Relaxed structures: Fm-3m PbF2(111) on P-3m1 MgI2(0001)

1 cell of PbF2(111) on 1 of MgI2(0001), with [1-10] along [11-20]; the film is strained by −0.3% and −0.3% in the plane and +0.4% along its normal. The learned potential PET-MAD placed the film on the substrate, for up to three pairs of terminations. DFT then relaxed up to 6 Å on each side of the interface, with the rest of the substrate held and the rest of the film rigid, and the same atoms of each slab alone.

The interface (12 F, 6 I, 3 Mg and 6 Pb atoms), relaxed in r2SCAN+rVV10:
27
Lattice="4.1553 0 0 -2.0777 3.5986 0 0 0 51.2" pbc="T T F"
I 2.075 1.196 6.601
Mg 2.073 3.593 8.254
I -0.005 2.395 9.915
I 2.078 1.2 13.435
Mg 0 0 15.101
I 0 2.399 16.767
I 2.055 1.192 20.26
Mg 2.054 3.591 21.923
I -0.025 2.391 23.586
F 2.048 1.19 26.226
Pb 2.045 3.587 26.868
F -0.03 2.389 27.779
F 2.044 3.588 29.312
Pb -0.034 2.388 30.234
F 2.044 1.189 31.098
F -0.034 2.388 32.798
Pb 2.044 1.189 33.656
F 2.044 3.588 34.515
F 2.044 1.189 36.214
Pb 2.044 3.588 37.073
F -0.034 2.388 37.931
F 2.044 3.588 39.631
Pb -0.037 2.391 40.507
F 2.045 1.191 41.437
F -0.035 2.395 42.974
Pb 2.038 1.194 43.906
F 2.043 3.595 44.585

The strained slab of Fm-3m PbF2(111) alone (12 F and 6 Pb atoms), relaxed in r2SCAN+rVV10:
18
Lattice="4.1553 0 0 -2.0777 3.5986 0 0 0 32" pbc="T T F"
F 2.042 1.185 6.827
Pb 2.04 3.582 7.492
F -0.035 2.386 8.408
F 2.037 3.584 9.936
Pb -0.04 2.386 10.866
F 2.04 1.188 11.731
F -0.038 2.388 13.43
Pb 2.04 1.188 14.289
F 2.04 3.587 15.148
F 2.04 1.188 16.847
Pb 2.04 3.587 17.705
F -0.038 2.388 18.564
F 2.04 3.587 20.263
Pb -0.041 2.39 21.14
F 2.041 1.191 22.07
F -0.039 2.394 23.606
Pb 2.034 1.194 24.539
F 2.039 3.594 25.217
